Relaxed structures from a DFT study of iPrCpH adsorbed on bare Cu(111)

They can include metastable forms and reference structures, such as a clean host or a free molecule. Learned potentials proposed many of the starting structures, and made any amorphous part.

A slab (C8Cu64H12), relaxed in r2SCAN+rVV10 with the first 32 atoms held:
84
Lattice="10.07 0 0 -5.035 8.7209 0 0 0 27" pbc="T T F"
Cu 0 1.454 5
Cu 2.518 1.454 5
Cu 5.035 1.454 5
Cu 7.553 1.454 5
Cu -1.259 3.634 5
Cu 1.259 3.634 5
Cu 3.776 3.634 5
Cu 6.294 3.634 5
Cu -2.518 5.814 5
Cu 0 5.814 5
Cu 2.518 5.814 5
Cu 5.035 5.814 5
Cu -3.776 7.994 5
Cu -1.259 7.994 5
Cu 1.259 7.994 5
Cu 3.776 7.994 5
Cu 1.259 0.727 7.056
Cu 3.776 0.727 7.056
Cu 6.294 0.727 7.056
Cu 8.811 0.727 7.056
Cu 0 2.907 7.056
Cu 2.518 2.907 7.056
Cu 5.035 2.907 7.056
Cu 7.553 2.907 7.056
Cu -1.259 5.087 7.056
Cu 1.259 5.087 7.056
Cu 3.776 5.087 7.056
Cu 6.294 5.087 7.056
Cu -2.518 7.267 7.056
Cu 0 7.267 7.056
Cu 2.518 7.267 7.056
Cu 5.035 7.267 7.056
Cu 2.476 0.021 9.088
Cu 4.997 0.022 9.095
Cu 7.52 0.02 9.086
Cu 10.032 0.023 9.091
Cu 1.22 2.211 9.105
Cu 3.741 2.203 9.09
Cu 6.255 2.205 9.09
Cu 8.771 2.221 9.122
Cu -0.046 4.367 9.148
Cu 2.47 4.378 9.108
Cu 5 4.387 9.085
Cu 7.536 4.372 9.128
Cu -1.301 6.565 9.081
Cu 1.226 6.566 9.083
Cu 3.742 6.561 9.087
Cu 6.256 6.561 9.089
Cu -0.047 1.459 11.103
Cu 2.483 1.471 11.111
Cu 4.983 1.483 11.135
Cu 7.477 1.463 11.095
Cu 3.743 3.661 11.115
Cu 6.226 3.658 11.111
Cu 4.989 5.845 11.123
Cu -2.572 5.857 11.112
Cu -0.045 5.89 11.074
Cu 2.476 5.861 11.108
Cu -3.823 8.02 11.129
Cu -1.312 8.037 11.123
Cu 1.209 8.034 11.127
Cu 3.727 8.019 11.122
Cu 1.239 3.659 11.18
Cu -1.315 3.669 11.304
H 2.344 5.934 13.323
H -0.958 1.86 13.428
C -0.584 2.879 13.437
H -0.569 6.096 13.403
C -1.369 4.023 13.495
H 1.614 2.514 13.722
C 0.807 3.233 13.687
H 7.63 4.019 13.651
H 3.556 3.816 13.752
C 0.899 4.566 13.974
C -0.485 5.151 13.962
C 2.121 5.371 14.26
C 3.34 4.514 14.568
H 4.222 5.145 14.694
H -0.771 5.405 14.995
H 1.075 7.113 15.053
C 1.881 6.433 15.334
H 3.19 3.936 15.484
H 2.784 7.028 15.474
H 1.625 5.97 16.291

A slab (C8Cu64H12), relaxed in r2SCAN+rVV10 with the first 32 atoms held:
84
Lattice="10.07 0 0 -5.035 8.7209 0 0 0 27" pbc="T T F"
Cu 0 1.454 5
Cu 2.518 1.454 5
Cu 5.035 1.454 5
Cu 7.553 1.454 5
Cu -1.259 3.634 5
Cu 1.259 3.634 5
Cu 3.776 3.634 5
Cu 6.294 3.634 5
Cu -2.518 5.814 5
Cu 0 5.814 5
Cu 2.518 5.814 5
Cu 5.035 5.814 5
Cu -3.776 7.994 5
Cu -1.259 7.994 5
Cu 1.259 7.994 5
Cu 3.776 7.994 5
Cu 1.259 0.727 7.056
Cu 3.776 0.727 7.056
Cu 6.294 0.727 7.056
Cu 8.811 0.727 7.056
Cu 0 2.907 7.056
Cu 2.518 2.907 7.056
Cu 5.035 2.907 7.056
Cu 7.553 2.907 7.056
Cu -1.259 5.087 7.056
Cu 1.259 5.087 7.056
Cu 3.776 5.087 7.056
Cu 6.294 5.087 7.056
Cu -2.518 7.267 7.056
Cu 0 7.267 7.056
Cu 2.518 7.267 7.056
Cu 5.035 7.267 7.056
Cu 2.478 0.018 9.083
Cu 4.999 0.023 9.081
Cu 7.514 0.017 9.083
Cu 10.035 0.018 9.084
Cu 1.218 2.199 9.084
Cu 3.737 2.202 9.094
Cu 6.26 2.199 9.081
Cu 8.776 2.207 9.086
Cu -0.037 4.402 9.119
Cu 2.483 4.383 9.088
Cu 4.997 4.386 9.087
Cu 7.512 4.404 9.117
Cu 1.199 6.549 9.126
Cu 3.739 6.569 9.079
Cu 6.277 6.553 9.125
Cu -1.295 6.54 9.175
Cu -0.047 1.478 11.119
Cu 2.466 1.491 11.125
Cu 4.985 1.495 11.116
Cu 7.503 1.479 11.106
Cu -1.309 3.64 11.088
Cu 1.238 3.643 11.096
Cu 6.216 3.644 11.086
Cu 3.728 3.661 11.137
Cu 2.494 5.84 11.11
Cu 4.956 5.841 11.107
Cu -3.833 8.042 11.117
Cu 1.212 8.038 11.099
Cu 3.73 8.027 11.114
Cu -1.306 8.07 11.088
Cu -0.004 5.845 11.308
Cu -2.603 5.862 11.289
C -2.06 4.97 13.302
H 7.405 4.073 13.37
C -0.603 4.969 13.398
C -2.522 6.279 13.44
H -1.298 8.138 13.443
H 1.307 8.59 13.377
H -0.01 4.066 13.482
H 1.977 6.151 13.567
C -0.146 6.252 13.657
H -3.546 6.535 13.678
C -1.356 7.132 13.875
C 1.211 6.582 14.229
C 1.455 8.081 14.338
H 2.479 8.281 14.657
H -1.453 7.287 14.966
H 0.776 8.54 15.063
H 1.288 4.833 15.536
C 1.37 5.918 15.606
H 2.347 6.163 16.029
H 0.603 6.275 16.299

A slab (C8Cu64H12), relaxed in rev-vdW-DF2 with the first 32 atoms held:
84
Lattice="10.204 0 0 -5.102 8.8369 0 0 0 27.3591" pbc="T T F"
Cu 0 1.473 5.066
Cu 2.551 1.473 5.066
Cu 5.102 1.473 5.066
Cu 7.653 1.473 5.066
Cu -1.276 3.682 5.066
Cu 1.276 3.682 5.066
Cu 3.826 3.682 5.066
Cu 6.378 3.682 5.066
Cu -2.551 5.891 5.066
Cu 0 5.891 5.066
Cu 2.551 5.891 5.066
Cu 5.102 5.891 5.066
Cu -3.826 8.1 5.066
Cu -1.276 8.1 5.066
Cu 1.276 8.1 5.066
Cu 3.826 8.1 5.066
Cu 1.276 0.737 7.15
Cu 3.826 0.737 7.15
Cu 6.378 0.737 7.15
Cu 8.928 0.737 7.15
Cu 0 2.946 7.15
Cu 2.551 2.946 7.15
Cu 5.102 2.946 7.15
Cu 7.653 2.946 7.15
Cu -1.276 5.155 7.15
Cu 1.276 5.155 7.15
Cu 3.826 5.155 7.15
Cu 6.378 5.155 7.15
Cu -2.551 7.364 7.15
Cu 0 7.364 7.15
Cu 2.552 7.364 7.15
Cu 5.102 7.364 7.15
Cu 2.514 0.02 9.209
Cu 5.067 0.022 9.214
Cu 7.623 0.019 9.206
Cu 10.169 0.02 9.208
Cu 1.241 2.236 9.217
Cu 3.794 2.231 9.21
Cu 6.342 2.233 9.21
Cu 8.891 2.25 9.242
Cu 2.511 4.438 9.219
Cu 5.07 4.444 9.205
Cu 7.638 4.429 9.247
Cu 3.796 6.648 9.208
Cu 6.342 6.647 9.208
Cu -1.315 6.651 9.2
Cu 1.247 6.652 9.2
Cu -0.048 4.424 9.259
Cu -0.037 1.479 11.243
Cu 7.589 1.483 11.246
Cu -0.037 5.957 11.219
Cu 2.519 1.492 11.265
Cu 5.056 1.5 11.284
Cu 1.258 3.706 11.294
Cu 3.793 3.709 11.267
Cu 6.316 3.705 11.26
Cu -2.599 5.932 11.257
Cu 2.514 5.932 11.259
Cu 5.06 5.92 11.274
Cu -3.868 8.124 11.28
Cu -1.321 8.139 11.274
Cu 1.233 8.135 11.277
Cu 3.785 8.124 11.274
Cu -1.322 3.716 11.464
H 2.286 5.962 13.558
H -0.599 6.142 13.586
H -1.026 1.913 13.684
C -0.647 2.935 13.734
C -1.425 4.083 13.75
H 7.693 4.097 13.842
H 1.555 2.561 14.043
C 0.742 3.285 14.009
H 3.512 3.864 14.051
C -0.544 5.222 14.201
C 0.838 4.625 14.271
C 2.068 5.436 14.526
C 3.292 4.585 14.856
H 4.18 5.224 14.973
H -0.868 5.535 15.215
H 1.026 7.219 15.269
C 1.842 6.543 15.565
H 2.754 7.149 15.673
H 3.142 4.023 15.792
H 1.598 6.114 16.55

A slab (C8Cu64H12), relaxed in vdW-DF2 with the first 32 atoms held:
84
Lattice="10.6168 0 0 -5.3084 9.1944 0 0 0 28.4661" pbc="T T F"
Cu 0 1.533 5.271
Cu 2.655 1.533 5.271
Cu 5.308 1.533 5.271
Cu 7.963 1.533 5.271
Cu -1.327 3.831 5.271
Cu 1.327 3.831 5.271
Cu 3.981 3.831 5.271
Cu 6.636 3.831 5.271
Cu -2.655 6.13 5.271
Cu 0 6.13 5.271
Cu 2.655 6.13 5.271
Cu 5.308 6.13 5.271
Cu -3.981 8.428 5.271
Cu -1.327 8.428 5.271
Cu 1.327 8.428 5.271
Cu 3.981 8.428 5.271
Cu 1.327 0.766 7.439
Cu 3.981 0.766 7.439
Cu 6.636 0.766 7.439
Cu 9.289 0.766 7.439
Cu 0 3.065 7.439
Cu 2.655 3.065 7.439
Cu 5.308 3.065 7.439
Cu 7.963 3.065 7.439
Cu -1.327 5.363 7.439
Cu 1.327 5.363 7.439
Cu 3.981 5.363 7.439
Cu 6.636 5.363 7.439
Cu -2.655 7.662 7.439
Cu 0 7.662 7.439
Cu 2.655 7.662 7.439
Cu 5.308 7.662 7.439
Cu 2.63 0.014 9.586
Cu 5.285 0.015 9.588
Cu 7.941 0.015 9.587
Cu 10.595 0.012 9.585
Cu 1.305 2.313 9.588
Cu 3.96 2.311 9.585
Cu 6.612 2.313 9.588
Cu 9.266 2.317 9.595
Cu -0.026 4.606 9.598
Cu 2.632 4.612 9.588
Cu 5.288 4.613 9.584
Cu 7.943 4.61 9.594
Cu -1.353 6.912 9.581
Cu 1.307 6.913 9.581
Cu 3.961 6.911 9.586
Cu 6.613 6.911 9.586
Cu -0.022 1.539 11.728
Cu 2.635 1.543 11.74
Cu 5.285 1.546 11.748
Cu 7.935 1.543 11.74
Cu 1.315 3.842 11.739
Cu 3.966 3.843 11.732
Cu 6.61 3.845 11.743
Cu -2.679 6.148 11.738
Cu 5.289 6.145 11.742
Cu -0.024 6.156 11.713
Cu 2.635 6.153 11.732
Cu -4.003 8.442 11.748
Cu -1.351 8.445 11.745
Cu 1.304 8.446 11.744
Cu 3.96 8.444 11.746
Cu -1.354 3.845 11.77
H 2.577 6.058 14.351
H -0.285 6.13 14.461
H 3.814 3.91 14.665
H -0.801 2.07 14.969
H 1.811 2.648 15.117
C -0.404 3.073 15.055
C 1.028 3.393 15.143
C -1.129 4.219 15.107
H -2.205 4.31 15.09
C 1.2 4.739 15.263
C -0.18 5.387 15.265
C 2.486 5.531 15.32
H 4.642 5.257 15.447
C 3.738 4.643 15.473
H -0.373 5.93 16.2
H 1.627 7.33 16.252
H 3.718 4.101 16.424
C 2.453 6.633 16.41
H 3.382 7.208 16.391
H 2.344 6.191 17.404

The free adsorbate (C8H12), relaxed in rev-vdW-DF2:
20
C8H12
C 1.901 1.222 -0.082
C 1.144 -0.042 0.325
C 1.667 -1.257 -0.461
C -0.343 0.103 0.18
C -1.054 1.144 -0.324
C -2.484 0.849 -0.261
C -2.667 -0.373 0.286
C -1.325 -0.96 0.61
H 2.981 1.094 0.078
H 1.57 2.096 0.498
H 1.744 1.443 -1.15
H 1.358 -0.235 1.396
H 1.187 -2.191 -0.138
H 2.753 -1.37 -0.322
H 1.471 -1.128 -1.537
H -0.638 2.071 -0.717
H -3.268 1.522 -0.605
H -3.614 -0.876 0.467
H -1.161 -1.912 0.073
H -1.221 -1.201 1.684

The free adsorbate (C8H12), relaxed in vdW-DF2:
20
C8H12
C 1.923 1.233 -0.035
C 1.148 -0.054 0.317
C 1.68 -1.25 -0.523
C -0.35 0.1 0.172
C -1.061 1.115 -0.38
C -2.502 0.826 -0.297
C -2.69 -0.365 0.312
C -1.339 -0.949 0.669
H 2.993 1.091 0.135
H 1.591 2.077 0.574
H 1.785 1.498 -1.087
H 1.354 -0.29 1.371
H 1.19 -2.185 -0.246
H 2.755 -1.375 -0.37
H 1.502 -1.076 -1.587
H -0.654 2.016 -0.817
H -3.276 1.483 -0.67
H -3.632 -0.85 0.521
H -1.181 -1.924 0.192
H -1.235 -1.118 1.749
